Relaxed point defects in SiSnSe4 (I-4)

Each is one defect in a periodic cell, named by the atoms that it adds and removes. Nearby atoms may have rearranged, and its site needn't be the most stable one. Unless it was free, the lattice is the bulk crystal's, which may come from another functional.

One Se vacancy (Se31Si8Sn8, charge +2), loosely relaxed in r2SCAN+rVV10:
47
Lattice="-11.738 0 0 0 -11.738 0 -5.869 -5.869 9.8305" pbc="T T T"
Si -5.858 -5.868 0.02
Si -11.761 -5.905 0.098
Se -4.333 -10.423 1.099
Se -7.331 -7.193 1.145
Se -1.493 -1.32 1.07
Se -7.287 -1.228 1.114
Se -10.248 -4.616 1.207
Se -4.397 -4.575 1.186
Se -1.582 -7.104 1.287
Sn -5.885 -8.871 2.412
Sn -11.701 -2.939 2.44
Sn -5.84 -2.879 2.427
Sn -12.205 -8.026 3.373
Se -9.808 -7.354 3.606
Se -10.132 -13.106 3.694
Se -4.206 -13.115 3.721
Se -7.475 -10.367 3.743
Se -13.427 -4.332 3.698
Se -7.514 -4.332 3.702
Se -13.305 -10.296 3.799
Se -4.26 -7.458 3.807
Si -8.811 -14.589 4.833
Si -2.938 -14.589 4.885
Si -3.093 -9.035 4.945
Si -8.715 -8.894 4.937
Se -13.251 -7.665 6.007
Se -4.431 -4.217 5.954
Se -10.334 -4.138 5.955
Se -13.228 -13.356 6.125
Se -7.347 -13.392 6.091
Se -10.25 -10.085 6.097
Se -7.294 -7.499 6.082
Se -4.517 -10.189 6.23
Sn -8.916 -5.848 7.175
Sn -14.582 -5.716 7.239
Sn -8.799 -11.745 7.405
Sn -14.742 -11.833 7.512
Se -7.004 -16.271 8.405
Se -12.917 -16.087 8.576
Se -10.408 -7.343 8.597
Se -10.421 -13.21 8.702
Se -13.062 -10.297 8.69
Se -7.126 -10.307 8.7
Se -16.372 -13.32 8.831
Se -15.897 -7.275 8.909
Si -6.146 -6.392 9.244
Si -11.668 -5.853 9.771

One Se vacancy (Se31Si8Sn8, charge -2), relaxed in r2SCAN+rVV10:
47
Lattice="-11.738 0 0 0 -11.738 0 -5.869 -5.869 9.8305" pbc="T T T"
Si -5.877 -5.863 0.006
Si -11.63 -11.509 0.142
Si -11.751 -5.977 0.096
Se -1.465 -1.332 0.972
Se -7.352 -7.163 1.144
Se -4.44 -10.463 1.153
Se -10.282 -4.596 1.186
Se -4.43 -4.587 1.213
Se -7.374 -1.288 1.16
Se -1.277 -7.367 1.286
Sn -11.209 -9.175 2.283
Sn -11.791 -2.894 2.37
Sn -5.891 -8.812 2.462
Sn -5.895 -2.906 2.484
Se -13.353 -10.303 3.637
Se -10.15 -13.151 3.695
Se -4.195 -13.192 3.734
Se -7.628 -10.192 3.706
Se -13.381 -4.399 3.712
Se -7.575 -4.368 3.745
Se -4.231 -7.377 3.751
Se -10.131 -7.204 3.963
Si -14.588 -8.878 4.812
Si -8.88 -14.619 4.89
Si -2.933 -2.953 4.897
Si -8.798 -8.654 4.964
Se -13.182 -7.492 5.972
Se -10.352 -4.167 6.031
Se -4.406 -4.247 6.034
Se -13.214 -13.414 6.098
Se -7.378 -13.375 6.061
Se -10.251 -10.063 6.069
Se -4.364 -10.039 6.091
Se -7.281 -7.564 6.256
Sn -14.707 -5.958 7.332
Sn -8.818 -5.812 7.341
Sn -14.694 -11.748 7.363
Sn -8.81 -11.705 7.384
Se -13.022 -10.277 8.646
Se -10.525 -7.302 8.6
Se -13.137 -16.158 8.676
Se -7.254 -16.117 8.72
Se -16.299 -13.241 8.674
Se -10.423 -13.196 8.707
Se -7.124 -10.346 8.732
Se -16.386 -7.273 8.654
Si -11.788 -5.864 9.807

One Se vacancy (Se31Si8Sn8, charge +1, atomic moments summing to 0.7 μB), loosely relaxed in r2SCAN+rVV10:
47
Lattice="-11.738 0 0 0 -11.738 0 -5.869 -5.869 9.8305" pbc="T T T"
Si -5.818 -5.853 0
Si -0.049 -5.913 0.053
Se -4.307 -10.434 1.099
Se -7.28 -7.195 1.118
Se -7.28 -1.224 1.118
Se -1.537 -7.222 1.158
Se -10.322 -4.614 1.22
Se -4.358 -4.58 1.191
Se -1.63 -1.294 1.226
Sn -5.821 -8.849 2.417
Sn -5.834 -2.89 2.419
Sn -11.78 -2.948 2.476
Sn -12.162 -8.016 3.354
Se -9.672 -7.452 3.409
Se -10.157 -13.121 3.687
Se -13.36 -10.317 3.714
Se -7.539 -4.336 3.663
Se -4.214 -13.158 3.765
Se -7.341 -10.379 3.789
Se -4.226 -7.423 3.807
Se -13.438 -4.386 3.764
Si -8.826 -14.599 4.815
Si -2.975 -14.65 4.947
Si -2.998 -8.982 4.93
Si -8.654 -8.878 4.872
Se -13.182 -7.551 5.932
Se -10.343 -4.169 5.924
Se -10.225 -10.049 6.019
Se -13.238 -13.385 6.129
Se -7.355 -13.402 6.068
Se -7.278 -7.496 6.098
Se -4.454 -4.238 6.053
Se -4.438 -10.088 6.258
Sn -8.917 -5.857 7.162
Sn -8.79 -11.707 7.353
Sn -14.624 -5.81 7.357
Sn -14.707 -11.795 7.487
Se -7.086 -16.284 8.496
Se -12.986 -16.044 8.646
Se -10.418 -13.182 8.632
Se -10.467 -7.305 8.567
Se -13.028 -10.277 8.691
Se -7.111 -10.284 8.65
Se -16.326 -13.282 8.8
Se -16.061 -7.315 9.059
Si -6.276 -6.413 9.377
Si -11.691 -17.542 9.772

One Se vacancy (Se31Si8Sn8, charge -1, atomic moments summing to 0.6 μB), relaxed in r2SCAN+rVV10:
47
Lattice="-11.738 0 0 0 -11.738 0 -5.869 -5.869 9.8305" pbc="T T T"
Si -5.865 -5.884 0.01
Si -11.741 -11.526 0.109
Si -11.755 -5.947 0.061
Se -7.353 -1.299 1.135
Se -1.478 -1.274 1.089
Se -4.424 -10.454 1.18
Se -1.353 -7.301 1.241
Se -7.34 -7.162 1.176
Se -10.278 -4.586 1.164
Se -4.41 -4.589 1.192
Sn -11.454 -9.217 2.168
Sn -11.76 -2.909 2.401
Sn -5.874 -8.803 2.491
Sn -5.873 -2.912 2.463
Se -10.128 -13.168 3.719
Se -4.22 -13.176 3.749
Se -13.397 -10.29 3.704
Se -10.144 -7.403 3.727
Se -13.389 -4.386 3.715
Se -7.531 -4.379 3.742
Se -7.525 -10.28 3.757
Se -4.226 -7.329 3.766
Si -8.847 -14.649 4.884
Si -14.606 -8.809 4.865
Si -8.818 -8.77 4.893
Si -2.94 -2.929 4.898
Se -13.171 -7.469 6.04
Se -10.322 -4.269 5.966
Se -4.411 -4.236 6.036
Se -13.219 -13.395 6.097
Se -7.387 -13.404 6.102
Se -10.268 -10.104 6.06
Se -4.361 -9.985 6.147
Se -7.342 -7.548 6.139
Sn -8.823 -5.847 7.339
Sn -14.683 -11.725 7.375
Sn -8.816 -11.713 7.406
Sn -14.672 -5.871 7.358
Se -13.073 -16.109 8.691
Se -7.252 -16.077 8.667
Se -16.295 -13.227 8.679
Se -10.417 -13.224 8.712
Se -13.001 -10.28 8.663
Se -7.12 -10.307 8.702
Se -10.473 -7.312 8.651
Se -16.324 -7.198 8.764
Si -11.761 -17.588 9.822

One Si vacancy (Se32Si7Sn8, charge -4), loosely relaxed in r2SCAN+rVV10:
47
Lattice="-11.738 0 0 0 -11.738 0 -5.869 -5.869 9.8305" pbc="T T T"
Si -11.755 -5.885 0.036
Se -10.488 -10.589 0.896
Se -1.49 -1.379 0.956
Se -7.332 -7.175 1.142
Se -4.37 -10.462 1.195
Se -1.435 -7.149 1.23
Se -10.323 -4.608 1.217
Se -4.407 -4.567 1.16
Se -7.329 -1.249 1.186
Sn -11.511 -8.884 2.296
Sn -11.954 -2.882 2.327
Sn -5.869 -8.835 2.469
Sn -5.86 -2.892 2.473
Se -10.103 -13.225 3.568
Se -13.331 -10.228 3.644
Se -4.22 -7.347 3.745
Se -7.504 -4.385 3.733
Se -4.173 -13.267 3.819
Se -7.586 -10.205 3.768
Se -10.129 -7.263 3.854
Se -13.338 -4.473 3.884
Si -8.923 -2.93 4.826
Si -14.571 -8.809 4.855
Si -8.803 -8.679 4.982
Si -14.667 -3.05 4.999
Se -10.351 -4.246 5.938
Se -7.405 -13.441 6.033
Se -4.373 -10.062 6.017
Se -13.152 -7.489 5.996
Se -13.214 -13.39 6.115
Se -10.272 -10.09 6.063
Se -7.362 -7.493 6.222
Se -4.38 -4.259 6.219
Sn -8.78 -11.732 7.333
Sn -14.721 -11.734 7.356
Sn -14.719 -6.05 7.522
Sn -8.714 -5.61 7.504
Se -12.975 -16.175 8.604
Se -7.131 -10.282 8.628
Se -10.449 -7.268 8.59
Se -16.341 -13.221 8.651
Se -10.42 -13.187 8.681
Se -13.052 -10.272 8.674
Se -7.073 -16.246 8.891
Se -16.272 -7.222 8.939
Si -11.741 -11.732 9.828
Si -11.71 -5.87 9.802

One Si vacancy (Se32Si7Sn8, charge -3, atomic moments summing to 0.7 μB), loosely relaxed in r2SCAN+rVV10:
47
Lattice="-11.738 0 0 0 -11.738 0 -5.869 -5.869 9.8305" pbc="T T T"
Si -11.682 -5.922 0.019
Se -1.984 -0.809 1.018
Se -10.484 -10.589 1.143
Se -1.447 -7.247 1.099
Se -7.37 -7.116 1.112
Se -4.405 -10.492 1.167
Se -4.409 -4.566 1.172
Se -7.324 -1.283 1.228
Se -10.241 -4.765 1.252
Sn -11.687 -2.548 1.932
Sn -5.924 -8.823 2.379
Sn -11.655 -8.808 2.457
Sn -5.855 -2.911 2.507
Se -13.271 -4.174 3.519
Se -7.619 -10.257 3.644
Se -9.998 -13.12 3.694
Se -13.376 -10.222 3.749
Se -4.288 -7.348 3.685
Se -4.229 -13.217 3.847
Se -10.104 -7.285 3.824
Se -7.493 -4.369 3.806
Si -8.917 -14.66 4.903
Si -8.774 -8.752 4.938
Si -2.948 -8.762 4.872
Si -14.577 -2.986 4.879
Se -13.222 -7.411 5.921
Se -10.353 -4.292 5.939
Se -4.419 -10.106 5.99
Se -13.172 -13.371 6.092
Se -10.24 -10.112 6.062
Se -4.303 -4.282 6.08
Se -7.385 -13.543 6.236
Se -7.377 -7.519 6.164
Sn -14.686 -11.726 7.333
Sn -8.76 -11.724 7.381
Sn -14.748 -6.037 7.51
Sn -8.727 -5.657 7.567
Se -10.627 -7.308 8.432
Se -16.334 -13.246 8.567
Se -13.053 -10.223 8.635
Se -13.089 -16.17 8.713
Se -10.45 -13.154 8.679
Se -7.092 -10.277 8.69
Se -16.013 -7.615 8.851
Se -6.709 -16.817 9.582
Si -11.766 -11.682 9.81
Si -11.753 -5.922 9.783

One Sn vacancy (Se32Si8Sn7, charge -4), relaxed in r2SCAN+rVV10:
47
Lattice="-11.738 0 0 0 -11.738 0 -5.869 -5.869 9.8305" pbc="T T T"
Si -11.592 -11.708 0.116
Si -0.198 -5.974 0.095
Se -7.312 -7.168 1.135
Se -10.35 -4.593 1.11
Se -1.453 -1.365 1.066
Se -4.387 -10.425 1.151
Se -1.493 -7.225 1.232
Se -4.358 -4.64 1.221
Se -7.34 -1.246 1.189
Se -10.317 -10.494 1.326
Sn -11.75 -2.943 2.417
Sn -5.852 -2.933 2.439
Sn -5.85 -8.787 2.494
Se -10.077 -7.342 3.566
Se -10.105 -13.202 3.727
Se -4.176 -13.197 3.721
Se -13.355 -10.223 3.655
Se -7.544 -4.396 3.703
Se -7.458 -10.209 3.822
Se -4.249 -7.374 3.85
Se -13.35 -4.391 3.813
Si -14.605 -8.967 4.833
Si -8.872 -8.621 4.776
Si -14.659 -14.658 4.944
Si -8.815 -14.663 4.905
Se -10.298 -10.088 5.872
Se -13.203 -7.517 5.995
Se -13.233 -13.357 6.141
Se -7.357 -13.381 6.079
Se -10.243 -4.232 6.081
Se -4.396 -4.218 6.083
Se -4.411 -10.013 6.197
Se -7.354 -7.62 6.206
Sn -8.829 -11.611 7.293
Sn -14.667 -5.948 7.348
Sn -14.768 -11.735 7.436
Sn -8.705 -5.839 7.401
Se -7.057 -10.289 8.539
Se -16.409 -7.34 8.543
Se -10.42 -13.165 8.599
Se -13.053 -16.15 8.653
Se -12.998 -10.281 8.667
Se -10.457 -7.296 8.652
Se -7.151 -16.143 8.817
Se -16.288 -13.221 8.821
Si -11.737 -17.579 9.828
Si -11.702 -11.752 9.818

One Sn vacancy (Se32Si8Sn7, charge -3, atomic moments summing to 0.6 μB), loosely relaxed in r2SCAN+rVV10:
47
Lattice="-11.738 0 0 0 -11.738 0 -5.869 -5.869 9.8305" pbc="T T T"
Si -5.849 -11.721 0
Si -0.169 -5.942 0.038
Si -11.813 -11.678 0.177
Se -1.567 -1.47 1.031
Se -10.345 -4.597 1.112
Se -4.366 -10.441 1.152
Se -7.266 -7.172 1.164
Se -1.56 -7.119 1.156
Se -4.31 -4.651 1.221
Se -7.302 -1.283 1.175
Se -10.841 -10.355 1.635
Sn -11.774 -2.966 2.413
Sn -5.844 -2.979 2.443
Sn -5.802 -8.798 2.505
Se -13.284 -10.317 3.619
Se -10.119 -7.377 3.621
Se -10.142 -13.198 3.706
Se -7.577 -4.429 3.662
Se -4.226 -13.219 3.774
Se -7.431 -10.215 3.814
Se -4.146 -7.353 3.794
Se -13.375 -4.411 3.808
Si -14.467 -8.87 4.794
Si -8.835 -8.634 4.787
Si -8.837 -2.941 4.856
Si -14.666 -14.674 4.951
Se -10.238 -10.089 5.907
Se -7.367 -13.414 6.03
Se -13.123 -7.461 6.035
Se -10.276 -4.237 6.033
Se -13.22 -13.375 6.132
Se -4.259 -9.997 6.104
Se -4.406 -4.241 6.094
Se -7.309 -7.569 6.162
Sn -8.791 -11.656 7.296
Sn -8.744 -5.846 7.331
Sn -14.669 -5.92 7.379
Sn -14.705 -11.743 7.457
Se -6.959 -10.291 8.403
Se -10.424 -13.193 8.574
Se -10.455 -7.301 8.621
Se -13.078 -16.136 8.719
Se -12.964 -10.279 8.693
Se -7.226 -16.116 8.762
Se -16.269 -13.228 8.799
Se -16.331 -7.247 8.783
Si -11.659 -11.765 9.823

One interstitial Se atom (Se33Si8Sn8, charge -2), relaxed in r2SCAN+rVV10:
49
Lattice="-11.738 0 0 0 -11.738 0 -5.869 -5.869 9.8305" pbc="T T T"
Si -6.073 -6.099 0.018
Si -5.909 -11.709 0.111
Si -0.097 -11.587 0.161
Se -1.351 -7.039 0.839
Se -10.231 -10.261 1.087
Se -4.563 -4.735 1.102
Se -7.403 -1.333 1.173
Se -4.475 -10.485 1.382
Se -7.515 -7.177 1.411
Se -10.058 -4.832 1.399
Se -1.476 -12.508 1.706
Sn -11.833 -3.079 2.165
Sn -11.665 -8.569 2.393
Sn -5.968 -3.062 2.444
Sn -5.967 -8.804 2.611
Se -10.176 -13.373 3.627
Se -13.352 -10.008 3.631
Se -4.262 -13.362 3.694
Se -13.393 -4.539 3.653
Se -4.326 -7.231 3.833
Se -7.538 -10.313 3.933
Se -10.027 -7.303 3.892
Se -7.514 -4.44 3.896
Si -2.921 -3.087 4.829
Si -14.642 -8.645 4.903
Si -8.867 -14.649 4.973
Si -8.942 -8.912 5.083
Se -4.24 -10.301 5.691
Se -13.116 -13.49 5.841
Se -10.335 -4.315 6.048
Se -10.381 -10.226 6.139
Se -4.369 -4.29 6.099
Se -7.578 -13.341 6.232
Se -7.43 -7.572 6.185
Se -13.277 -7.503 6.284
Sn -14.529 -11.833 7.162
Sn -8.842 -5.845 7.446
Sn -14.751 -5.861 7.628
Sn -8.922 -11.714 7.96
Se -6.183 -10.324 8.144
Se -16.055 -13.354 8.525
Se -10.883 -13.483 8.632
Se -12.996 -16.078 8.747
Se -7.197 -16.052 8.669
Se -13.109 -10.376 8.67
Se -16.518 -7.329 8.834
Se -10.458 -7.298 8.801
Si -17.198 -11.788 9.711
Se -7.309 -8.887 9.7

One interstitial Se atom (Se33Si8Sn8, charge -1, atomic moments summing to 0.7 μB), relaxed in r2SCAN+rVV10:
49
Lattice="-11.738 0 0 0 -11.738 0 -5.869 -5.869 9.8305" pbc="T T T"
Si -6.021 -6.091 0.027
Se -1.488 -2.864 0.001
Si -5.894 -11.699 0.108
Si -11.799 -11.558 0.132
Se -1.39 -7.1 1.001
Se -10.209 -10.252 1.109
Se -4.475 -4.756 1.074
Se -7.377 -1.35 1.148
Se -10.091 -4.799 1.286
Se -4.457 -10.488 1.389
Se -7.488 -7.207 1.359
Se -1.459 -12.461 1.689
Sn -11.817 -3.084 2.22
Sn -5.892 -3.049 2.39
Sn -11.698 -8.673 2.461
Sn -5.945 -8.806 2.617
Se -10.148 -13.351 3.601
Se -4.234 -13.334 3.69
Se -13.381 -10.082 3.746
Se -13.376 -4.528 3.698
Se -4.299 -7.245 3.838
Se -7.464 -4.461 3.809
Se -7.529 -10.325 3.921
Se -10.065 -7.324 3.866
Si -2.901 -3.048 4.847
Si -8.845 -2.97 4.876
Si -8.899 -8.889 5.044
Si -14.655 -8.649 4.976
Se -13.138 -13.421 5.887
Se -4.329 -10.148 5.936
Se -10.305 -4.322 6.005
Se -7.503 -13.387 6.104
Se -10.39 -10.168 6.125
Se -4.371 -4.253 6.092
Se -7.406 -7.579 6.179
Se -13.227 -7.475 6.277
Sn -14.592 -11.81 7.222
Sn -8.817 -5.837 7.429
Sn -14.73 -5.84 7.581
Sn -8.986 -11.842 7.653
Se -6.575 -10.465 8.231
Se -16.148 -13.352 8.525
Se -7.176 -16.038 8.639
Se -10.787 -13.518 8.681
Se -13.057 -10.396 8.671
Se -12.995 -16.072 8.752
Se -16.501 -7.298 8.801
Se -10.446 -7.277 8.78
Si -17.315 -11.857 9.769

One interstitial Si atom (Se32Si9Sn8, charge +4), relaxed in r2SCAN+rVV10:
49
Lattice="-11.738 0 0 0 -11.738 0 -5.869 -5.869 9.8305" pbc="T T T"
Se -10.269 -10.387 1.137
Se -1.562 -7.216 1.088
Se -4.327 -4.529 1.107
Se -7.343 -1.353 1.095
Se -1.525 -1.248 1.133
Se -4.36 -10.482 1.182
Se -7.327 -7.074 1.164
Se -10.298 -4.673 1.202
Sn -5.959 -8.876 2.312
Sn -11.651 -2.824 2.292
Si -2.927 -5.872 2.454
Sn -11.645 -8.885 2.624
Sn -5.976 -2.837 2.616
Se -4.121 -13.241 3.722
Se -13.457 -10.259 3.738
Se -10.15 -13.195 3.793
Se -7.435 -10.264 3.81
Se -10.053 -7.282 3.763
Se -4.259 -7.256 3.824
Se -13.318 -4.499 3.81
Se -7.55 -4.452 3.762
Si -8.764 -8.774 4.928
Si -8.844 -2.96 4.919
Si -3.065 -14.737 5.035
Si -14.532 -8.775 5.046
Se -7.328 -13.406 6.028
Se -10.286 -10.076 6.005
Se -13.237 -13.51 6.133
Se -4.384 -10.018 6.094
Se -7.304 -7.489 6.1
Se -10.318 -4.251 6.059
Se -4.5 -4.333 6.118
Se -13.107 -7.451 6.167
Sn -8.813 -11.738 7.261
Sn -14.677 -11.746 7.37
Sn -8.806 -5.849 7.378
Sn -14.672 -5.873 7.486
Se -10.357 -13.301 8.614
Se -16.405 -13.184 8.647
Se -12.924 -10.298 8.609
Se -7.245 -10.181 8.605
Se -13.012 -16.118 8.721
Se -7.167 -16.084 8.662
Se -10.411 -7.356 8.684
Se -16.337 -7.349 8.729
Si -11.697 -11.87 9.701
Si -5.911 -11.606 9.709
Si -5.892 -17.564 9.818
Si -11.713 -5.89 9.825

One interstitial Si atom (Se32Si9Sn8, charge +3, atomic moments summing to 0.6 μB), relaxed in r2SCAN+rVV10:
49
Lattice="-11.738 0 0 0 -11.738 0 -5.869 -5.869 9.8305" pbc="T T T"
Se -10.316 -10.359 1.106
Se -1.551 -7.164 1.099
Se -4.305 -4.576 1.128
Se -7.301 -1.393 1.059
Se -1.5 -1.235 1.129
Se -4.392 -10.497 1.181
Se -7.35 -7.144 1.182
Se -10.278 -4.584 1.234
Sn -6.047 -8.994 2.391
Sn -11.591 -2.706 2.401
Sn -11.72 -8.857 2.581
Si -2.924 -5.891 2.605
Sn -5.892 -2.865 2.568
Se -4.108 -13.209 3.717
Se -9.924 -13.064 3.74
Se -7.659 -10.401 3.75
Se -13.487 -10.275 3.723
Se -4.405 -7.393 3.813
Se -10.105 -7.313 3.773
Se -13.217 -4.36 3.796
Se -7.484 -4.42 3.77
Si -8.759 -14.637 4.914
Si -8.845 -8.842 4.922
Si -2.988 -14.694 4.997
Si -14.63 -8.812 5.009
Se -7.334 -7.542 6.024
Se -10.276 -4.204 5.989
Se -13.199 -13.468 6.136
Se -7.271 -13.4 6.119
Se -10.337 -10.089 6.102
Se -4.413 -10.077 6.12
Se -13.178 -7.474 6.093
Se -4.449 -4.296 6.055
Sn -8.801 -11.735 7.309
Sn -8.803 -5.857 7.301
Sn -14.665 -11.754 7.41
Sn -14.679 -5.868 7.44
Se -7.174 -16.094 8.589
Se -7.249 -10.154 8.642
Se -10.415 -7.352 8.604
Se -13.014 -16.137 8.698
Se -10.34 -13.316 8.653
Se -16.404 -13.144 8.719
Se -12.911 -10.33 8.676
Se -16.331 -7.332 8.707
Si -5.912 -17.554 9.781
Si -11.7 -11.918 9.767
Si -5.89 -11.543 9.773
Si -11.697 -5.907 9.786

One interstitial Sn atom (Se32Si8Sn9, charge +4), relaxed in r2SCAN+rVV10:
49
Lattice="-11.738 0 0 0 -11.738 0 -5.869 -5.869 9.8305" pbc="T T T"
Se -1.465 -7.439 0.939
Se -4.544 -4.353 0.938
Se -7.43 -1.283 1.097
Se -1.521 -1.301 1.11
Se -10.268 -10.481 1.153
Se -4.436 -10.465 1.183
Se -7.418 -7.073 1.194
Se -10.305 -4.748 1.197
Sn -6.07 -8.909 2.337
Sn -11.622 -2.849 2.279
Sn -2.978 -5.877 2.389
Sn -11.663 -8.965 2.613
Sn -6.049 -2.78 2.597
Se -10.111 -13.194 3.75
Se -4.115 -13.244 3.659
Se -13.541 -10.288 3.698
Se -7.579 -10.308 3.796
Se -10.14 -7.325 3.795
Se -7.551 -4.437 3.778
Se -4.484 -7.369 3.93
Se -13.161 -4.418 3.911
Si -8.864 -2.961 4.931
Si -3.015 -14.703 4.988
Si -14.647 -8.826 5.015
Si -8.853 -8.814 4.962
Se -4.471 -4.326 6.019
Se -13.223 -13.437 6.078
Se -7.374 -13.419 6.088
Se -10.37 -10.108 6.066
Se -4.477 -10.078 6.069
Se -7.375 -7.552 6.136
Se -13.196 -7.485 6.092
Se -10.347 -4.24 6.071
Sn -14.732 -11.768 7.313
Sn -8.877 -11.758 7.31
Sn -14.705 -5.882 7.44
Sn -8.844 -5.86 7.38
Se -7.152 -16.122 8.626
Se -16.39 -13.256 8.573
Se -13.061 -10.289 8.582
Se -13.064 -16.102 8.666
Se -10.423 -13.28 8.72
Se -7.285 -10.261 8.7
Se -16.354 -7.384 8.67
Se -10.483 -7.335 8.674
Si -11.84 -11.833 9.7
Si -5.885 -11.717 9.69
Si -11.781 -5.861 9.808
Si -5.896 -5.877 9.795

One interstitial Sn atom (Se32Si8Sn9, charge +2), relaxed in r2SCAN+rVV10:
49
Lattice="-11.738 0 0 0 -11.738 0 -5.869 -5.869 9.8305" pbc="T T T"
Si -11.645 -5.833 0.004
Si -5.962 -0.026 0.005
Sn -2.928 -2.961 0.803
Se -7.541 -7.423 1.025
Se -7.505 -1.343 1.047
Se -10.067 -10.195 1.052
Se -10.117 -4.533 1.095
Se -4.486 -10.523 1.188
Se -1.399 -7.087 1.152
Se -1.029 -0.923 1.434
Se -4.86 -4.947 1.485
Sn -5.963 -8.851 2.47
Sn -11.661 -8.744 2.452
Sn -11.435 -2.879 2.508
Sn -6.177 -2.947 2.515
Se -4.218 -13.261 3.439
Se -13.361 -4.32 3.46
Se -13.358 -10.236 3.656
Se -4.281 -7.35 3.693
Se -10.058 -7.302 3.826
Se -9.955 -13.158 3.928
Se -7.528 -10.323 3.85
Se -7.58 -4.469 3.944
Si -2.932 -8.794 4.823
Si -2.919 -2.92 4.755
Si -8.816 -8.82 4.967
Si -8.802 -14.699 5.115
Se -13.192 -13.377 5.916
Se -4.412 -10.106 5.943
Se -4.39 -4.206 5.89
Se -13.183 -7.499 5.961
Se -10.321 -10.087 6.125
Se -7.309 -13.407 6.243
Se -7.319 -7.562 6.154
Se -10.312 -4.252 6.222
Sn -14.693 -11.749 7.217
Sn -14.641 -5.839 7.2
Sn -8.878 -11.753 7.41
Sn -8.732 -5.858 7.42
Se -16.302 -7.249 8.536
Se -13.014 -16.167 8.573
Se -16.316 -13.169 8.583
Se -13.03 -10.351 8.564
Se -7.1 -10.24 8.602
Se -10.495 -7.362 8.633
Se -7.142 -16.043 8.698
Se -10.424 -13.285 8.746
Si -17.368 -17.392 9.728
Si -11.964 -11.947 9.747

One interstitial Sn atom (Se32Si8Sn9, charge +3, atomic moments summing to 0.7 μB), loosely relaxed in r2SCAN+rVV10:
49
Lattice="-11.738 0 0 0 -11.738 0 -5.869 -5.869 9.8305" pbc="T T T"
Si -11.651 -5.83 0.02
Si -5.957 -0.037 0.022
Sn -2.925 -2.949 0.84
Se -7.516 -1.345 1.042
Se -10.123 -10.262 1.074
Se -7.489 -7.333 1.073
Se -1.411 -7.098 1.142
Se -10.092 -4.552 1.086
Se -4.478 -10.51 1.174
Se -1.045 -0.998 1.443
Se -4.809 -4.884 1.483
Sn -5.955 -8.858 2.478
Sn -11.676 -8.74 2.458
Sn -11.386 -2.924 2.533
Sn -6.206 -2.923 2.545
Se -4.189 -13.255 3.37
Se -13.407 -4.318 3.364
Se -13.354 -10.234 3.672
Se -4.295 -7.345 3.708
Se -7.539 -10.341 3.819
Se -10.046 -7.294 3.79
Se -9.958 -13.158 3.948
Se -7.578 -4.475 3.966
Si -2.92 -2.916 4.736
Si -2.931 -8.788 4.829
Si -8.815 -8.823 4.931
Si -8.799 -14.698 5.138
Se -13.185 -13.393 5.902
Se -4.399 -10.122 5.946
Se -4.393 -4.189 5.877
Se -13.195 -7.467 5.961
Se -10.321 -10.073 6.106
Se -7.322 -7.575 6.135
Se -10.323 -4.258 6.225
Se -7.299 -13.395 6.255
Sn -14.673 -11.757 7.223
Sn -14.658 -5.82 7.219
Sn -8.877 -11.727 7.393
Sn -8.744 -5.889 7.4
Se -16.325 -7.262 8.522
Se -12.986 -16.172 8.58
Se -16.343 -13.16 8.572
Se -13.01 -10.334 8.554
Se -7.192 -16.066 8.705
Se -10.389 -13.274 8.746
Se -7.146 -10.186 8.678
Se -10.458 -7.421 8.699
Si -17.413 -17.415 9.701
Si -11.92 -11.924 9.721

One interstitial Sn atom (Se32Si8Sn9, charge +1, atomic moments summing to 0.7 μB), relaxed in r2SCAN+rVV10:
49
Lattice="-11.738 0 0 0 -11.738 0 -5.869 -5.869 9.8305" pbc="T T T"
Si -6.044 -5.95 0.005
Si -6.051 -0.065 0.033
Sn -3.03 -3.052 0.916
Se -10.04 -10.208 1.042
Se -7.504 -7.399 0.983
Se -10.112 -4.533 0.994
Se -4.542 -10.515 1.145
Se -1.379 -7.085 1.128
Se -7.562 -1.37 1.053
Se -1.022 -0.948 1.333
Se -5.012 -4.841 1.702
Sn -11.647 -8.754 2.432
Sn -11.42 -2.88 2.417
Sn -5.966 -8.83 2.455
Sn -6.291 -2.76 2.913
Se -3.879 -13.145 3.295
Se -13.269 -4.327 3.485
Se -13.366 -10.26 3.599
Se -4.27 -7.363 3.695
Se -7.527 -10.303 3.84
Se -10.046 -7.29 3.804
Se -9.979 -13.227 3.934
Se -7.849 -4.657 3.925
Si -14.523 -2.831 4.712
Si -2.92 -8.826 4.798
Si -8.827 -8.813 4.967
Si -8.911 -3.103 5.125
Se -4.338 -4.121 5.768
Se -13.18 -7.486 5.905
Se -13.077 -13.404 6.024
Se -4.369 -10.142 5.954
Se -10.324 -10.128 6.076
Se -7.348 -13.5 6.155
Se -7.359 -7.602 6.227
Se -10.403 -4.227 6.414
Sn -14.647 -5.798 7.121
Sn -14.614 -11.755 7.242
Sn -8.836 -11.772 7.357
Sn -8.775 -5.879 7.481
Se -16.313 -7.218 8.431
Se -16.272 -13.198 8.55
Se -7.059 -10.278 8.516
Se -13.047 -16.176 8.57
Se -13.025 -10.286 8.604
Se -7.143 -16.04 8.69
Se -10.515 -7.39 8.714
Se -10.38 -13.177 8.825
Si -17.342 -17.384 9.688
Si -17.505 -11.729 9.763
